Relaxed structures from a DFT study of interstitial H next to interstitial H in Al2O3 (R-3c)

They can include metastable forms, forms that only their symmetry keeps from distorting, and reference structures, such as a clean host or a free molecule. Many lattices were held, and may come from another functional. Learned potentials proposed many of the starting structures, and made any amorphous part.

A supercell with the defect (76 Al, 2 H and 114 O atoms, charge +1, net moment 1 μB), relaxed in HSE06:
192
Lattice="4.7596 10.9917 -4.3321 7.1393 -9.6178 -4.3321 -11.8989 -1.374 -4.3321" pbc="T T T"
Al 0.001 -0.002 -11.072
Al -0.001 -2.749 -10.592
Al -2.375 1.374 -10.594
Al 2.374 1.369 -10.585
O -3.303 -0.004 -9.753
O 4.033 1.26 -9.755
O -3.106 2.864 -9.759
O -3.106 5.386 -9.753
O -3.108 -5.384 -9.742
O -0.92 -4.128 -9.749
O -3.107 -2.861 -9.747
O 1.652 -2.861 -9.75
O -0.726 -1.265 -9.747
O 4.032 -1.264 -9.748
O 1.458 -0.004 -9.749
O 6.216 -0.005 -9.738
O -0.73 1.258 -9.745
O 1.651 2.858 -9.746
O -0.921 4.119 -9.749
Al -4.763 -5.497 -8.903
Al 0.006 -5.5 -8.912
Al -2.369 -1.38 -8.916
Al 2.38 -1.376 -8.906
Al 7.144 -1.383 -8.9
Al 0.001 2.743 -8.906
Al 4.754 2.746 -8.905
Al -4.758 2.759 -8.942
Al -2.386 6.868 -8.905
Al -4.761 0.009 -8.49
Al -4.761 -8.244 -8.423
Al -2.375 -4.129 -8.424
Al 2.387 -4.124 -8.424
Al 0.002 -0.004 -8.425
Al 4.757 -0.007 -8.42
Al 9.525 -0.004 -8.414
Al -2.368 4.128 -8.436
Al 2.378 4.119 -8.422
Al -4.761 8.247 -8.428
O -3.839 -9.621 -7.583
O -6.41 -8.356 -7.584
O -1.67 -8.359 -7.577
O -4.032 -6.761 -7.581
O 0.745 -6.795 -7.62
O -6.216 -5.492 -7.581
O -1.448 -5.511 -7.59
O 3.304 -5.505 -7.589
O 0.734 -4.252 -7.587
O -4.026 -4.241 -7.579
O 5.487 -4.235 -7.582
O -6.409 -2.621 -7.574
O -1.647 -2.643 -7.58
O 3.11 -2.639 -7.584
O 7.869 -2.638 -7.577
O -3.841 -1.399 -7.598
O 0.923 -1.38 -7.584
O 5.683 -1.376 -7.578
O 10.445 -1.376 -7.578
O -6.438 -0.074 -7.597
O -1.657 -0.121 -7.577
O 3.107 -0.115 -7.583
O 7.869 -0.115 -7.581
O -4.007 1.514 -7.612
O 0.726 1.481 -7.583
O 5.485 1.484 -7.587
O 10.25 1.485 -7.578
O 3.301 2.745 -7.586
O 8.063 2.748 -7.587
O -6.212 2.751 -7.584
O -1.455 2.751 -7.585
O -4.028 4.038 -7.598
O 0.729 4.007 -7.582
O 5.487 4.008 -7.585
O -6.409 5.61 -7.585
O -1.649 5.609 -7.583
O 3.112 5.602 -7.583
O -3.834 6.88 -7.585
O 0.928 6.855 -7.578
O -6.408 8.132 -7.583
O -1.648 8.128 -7.575
O -4.026 9.735 -7.59
Al -7.226 1.413 -6.797
Al 7.139 1.373 -6.767
Al -7.14 -6.868 -6.747
Al -2.387 -6.868 -6.732
Al 2.386 -6.875 -6.74
Al -4.76 -2.777 -6.734
Al 0.012 -2.76 -6.743
Al 4.76 -2.751 -6.739
Al 9.521 -2.747 -6.74
Al -2.356 1.378 -6.742
Al 2.377 1.371 -6.747
Al -4.76 5.53 -6.745
Al 0 5.488 -6.735
Al 4.761 5.496 -6.746
Al -2.383 9.61 -6.733
H -4.61 -0.227 -6.531
Al -4.759 -5.507 -6.258
Al -0.001 -5.5 -6.26
Al 4.761 -5.496 -6.256
Al -7.153 -1.381 -6.256
Al -2.352 -1.396 -6.255
Al 2.379 -1.378 -6.261
Al 7.139 -1.377 -6.256
Al 0.004 2.749 -6.261
Al 4.753 2.748 -6.266
Al -9.543 2.76 -6.258
Al -4.703 2.843 -6.314
Al -2.373 6.868 -6.255
Al 2.382 6.864 -6.255
Al 7.141 6.875 -6.265
Al 2.385 -9.621 -6.189
H -5.236 0.658 -6.194
O -5.584 1.363 -5.477
O 4.039 -9.734 -5.401
O 1.649 -8.133 -5.411
O 6.414 -8.132 -5.416
O -0.919 -6.875 -5.425
O 3.837 -6.874 -5.42
O -3.106 -5.61 -5.417
O 1.65 -5.616 -5.428
O 6.412 -5.609 -5.414
O -5.488 -4.016 -5.414
O -0.727 -4.016 -5.421
O 4.032 -4.012 -5.418
O -3.305 -2.75 -5.412
O 1.46 -2.755 -5.422
O -8.063 -2.746 -5.416
O 6.216 -2.745 -5.409
O -10.245 -1.484 -5.42
O -5.502 -1.494 -5.374
O -0.719 -1.494 -5.414
O 4.029 -1.487 -5.414
O -7.847 0.132 -5.416
O -3.081 0.088 -5.377
O 1.65 0.107 -5.417
O 6.404 0.118 -5.418
O -10.438 1.374 -5.416
O -0.92 1.371 -5.417
O 3.833 1.375 -5.42
O -7.848 2.615 -5.429
O -3.1 2.636 -5.425
O 1.648 2.633 -5.422
O 6.412 2.64 -5.43
O -5.484 4.235 -5.425
O -0.727 4.232 -5.416
O 4.031 4.231 -5.413
O -3.302 5.495 -5.419
O 1.457 5.494 -5.414
O 6.216 5.499 -5.424
O -0.726 6.756 -5.413
O 4.033 6.756 -5.415
O 1.659 8.349 -5.407
O 6.413 8.357 -5.418
O 3.843 9.617 -5.413
Al 4.767 -8.241 -4.571
Al -2.372 -4.129 -4.572
Al 2.381 -4.126 -4.58
Al -9.533 -0.005 -4.574
Al 0.001 -0.008 -4.572
Al 4.747 -0.002 -4.583
Al -2.373 4.126 -4.571
Al 2.37 4.123 -4.583
Al 4.764 8.244 -4.574
Al -4.691 -0.08 -4.424
Al 2.379 -6.868 -4.093
Al -4.76 -2.789 -4.077
Al 0.005 -2.753 -4.093
Al 4.759 -2.746 -4.092
Al -7.193 1.351 -4.057
Al -2.358 1.378 -4.084
Al 2.363 1.365 -4.108
Al -0.002 5.497 -4.089
Al 4.756 5.504 -4.1
O 3.108 -5.384 -3.257
O 0.925 -4.125 -3.255
O 3.11 -2.858 -3.252
O 0.73 -1.265 -3.251
O -6.206 0.004 -3.25
O 0.724 1.26 -3.252
O -1.649 2.86 -3.25
O 3.069 2.862 -3.266
O -1.647 -2.866 -3.25
O -4.026 -1.299 -3.209
O -1.455 -0.006 -3.242
O 3.301 0.006 -3.248
O -4.016 1.242 -3.236
O 0.915 4.126 -3.247
O 3.11 5.378 -3.245
Al -2.36 -1.387 -2.389
Al 2.377 -1.377 -2.411
Al -0.001 2.747 -2.407
Al 0.002 0 -1.926
